Relaxed structures from a DFT study of F on O's site next to a vacancy of Si in Si2N2O (Cmc21)

They can include metastable forms, forms that only their symmetry keeps from distorting, and reference structures, such as a clean host or a free molecule. Many lattices were held, and may come from another functional. Learned potentials proposed many of the starting structures, and made any amorphous part.

A supercell with the defect (1 F, 64 N, 31 O and 63 Si atoms, charge -1, net moment 2 μB), relaxed in HSE06:
159
Lattice="4.4423 8.2515 -9.7118 -4.4423 -8.2515 -9.7118 -13.327 -2.7505 0" pbc="T T T"
N -1.88 -0.797 -18.694
Si -11.758 -3.574 -17
Si -10.431 -0.828 -16.987
Si -7.302 -0.817 -16.987
Si -1.576 -0.794 -17.015
O -13.326 -3.885 -16.762
O -8.867 -1.16 -16.717
N -11.37 -2.068 -16.246
N -6.372 -2.058 -16.24
N -2.469 -2.069 -16.226
N -6.954 0.697 -16.243
N -1.973 0.68 -16.244
Si -10.461 -4.671 -14.57
Si -7.314 -4.665 -14.566
Si -11.764 -1.926 -14.576
Si -6.006 -1.919 -14.564
Si -2.858 -1.92 -14.566
Si -10.461 0.82 -14.569
Si -7.313 0.834 -14.568
Si -1.59 0.829 -14.587
O -8.891 -4.332 -14.345
O -4.433 -1.607 -14.322
O -8.889 1.141 -14.317
O -0.009 1.144 -14.345
N -10.827 -6.181 -13.813
N -11.389 -3.432 -13.815
N -6.39 -3.423 -13.814
N -2.484 -3.428 -13.804
N -10.839 -0.688 -13.815
N -6.927 -0.672 -13.813
N -1.952 -0.673 -13.804
N -6.4 2.08 -13.808
N -2.489 2.072 -13.802
Si -10.453 -6.326 -12.136
Si -7.314 -6.3 -12.118
Si -11.76 -3.582 -12.141
Si -6.027 -3.579 -12.132
Si -2.873 -3.577 -12.135
Si -10.458 -0.835 -12.144
Si -7.304 -0.825 -12.14
Si -1.581 -0.823 -12.137
Si -6.012 1.923 -12.141
Si -2.869 1.921 -12.139
Si -1.585 4.67 -12.14
Si 1.56 4.661 -12.149
O -8.889 -6.639 -11.885
O -13.335 -3.887 -11.899
O -4.444 -3.889 -11.907
O -8.882 -1.141 -11.911
O -4.442 1.589 -11.903
O -0.013 4.34 -11.897
N -15.269 -7.57 -11.379
N -11.37 -7.574 -11.381
N -10.859 -4.829 -11.383
N -6.966 -4.791 -11.395
N -11.378 -2.075 -11.384
N -6.378 -2.057 -11.387
N -2.492 -2.071 -11.377
N -10.839 0.672 -11.389
N -6.94 0.687 -11.384
N -1.955 0.68 -11.373
N -6.357 3.435 -11.383
N -2.503 3.428 -11.376
N 1.928 6.166 -11.403
Si -16.115 -10.166 -9.708
Si -14.866 -7.408 -9.713
Si -11.725 -7.401 -9.706
Si -10.438 -4.65 -9.718
Si -7.334 -4.733 -9.692
Si -11.757 -1.927 -9.712
Si -6.021 -1.945 -9.707
Si -2.871 -1.925 -9.705
Si -10.459 0.823 -9.718
Si -7.311 0.821 -9.711
Si -1.575 0.826 -9.705
Si -6.006 3.571 -9.709
Si -2.864 3.576 -9.703
Si -1.589 6.336 -9.712
Si 1.547 6.327 -9.736
O -13.299 -7.051 -9.483
O -8.901 -4.212 -9.55
O -4.443 -1.608 -9.466
O -8.886 1.14 -9.475
O -0.002 1.156 -9.477
O -4.436 3.891 -9.451
O -0.018 6.66 -9.484
F -4.297 -7.033 -9.427
N -15.183 -8.932 -8.961
N -11.39 -8.922 -8.952
N -10.785 -6.171 -8.951
N -7.1 -6.193 -8.966
N -11.405 -3.435 -8.956
N -6.393 -3.442 -8.961
N -2.484 -3.435 -8.954
N -10.834 -0.682 -8.957
N -6.932 -0.682 -8.956
N -6.394 2.069 -8.955
N -6.918 4.823 -8.957
N -1.95 4.827 -8.953
N 1.944 4.818 -8.967
N -1.95 -0.68 -8.947
N -2.488 2.072 -8.945
Si -7.332 -6.333 -7.351
Si -10.432 -6.321 -7.267
Si -11.761 -3.575 -7.283
Si -6.025 -3.605 -7.296
Si -2.872 -3.583 -7.285
Si -10.457 -0.826 -7.284
Si -7.304 -0.839 -7.285
Si -1.58 -0.824 -7.272
Si -6.018 1.923 -7.282
Si -2.865 1.928 -7.272
Si -1.564 4.682 -7.281
Si 1.588 4.693 -7.283
O 0.01 4.363 -7.053
O -13.334 -3.89 -7.031
O -4.44 -3.9 -7.043
O -8.883 -1.142 -7.045
O -4.442 1.617 -7.045
O -8.896 -6.651 -6.911
N -15.265 -7.573 -6.532
N -10.839 -4.81 -6.524
N -6.928 -4.832 -6.516
N -11.381 -2.065 -6.528
N -6.386 -2.08 -6.53
N -2.498 -2.076 -6.529
N -10.829 0.685 -6.531
N -6.93 0.674 -6.528
N -1.957 0.68 -6.513
N -6.4 3.429 -6.529
N -2.489 3.442 -6.529
Si -10.455 -4.667 -4.856
Si -7.31 -4.682 -4.866
Si -11.761 -1.918 -4.856
Si -6.014 -1.932 -4.86
Si -2.867 -1.93 -4.855
Si -10.455 0.833 -4.858
Si -7.303 0.825 -4.857
Si -1.582 0.827 -4.831
O -8.884 -4.354 -4.602
O -4.44 -1.605 -4.612
O -8.879 1.142 -4.618
O -0.003 1.16 -4.624
N -11.375 -3.421 -4.097
N -6.397 -3.431 -4.095
N -2.508 -3.447 -4.108
N -10.836 -0.674 -4.102
N -6.93 -0.681 -4.1
N -1.905 -0.714 -4.112
N -2.525 2.075 -4.112
Si -11.747 -3.59 -2.425
Si -1.533 -0.87 -2.416
Si -10.459 -0.823 -2.433
Si -7.309 -0.824 -2.429
O -13.296 -3.996 -2.191
O -8.885 -1.141 -2.195
N -1.846 0.706 -1.917
N -11.371 -2.074 -1.674
N -6.404 -2.075 -1.67
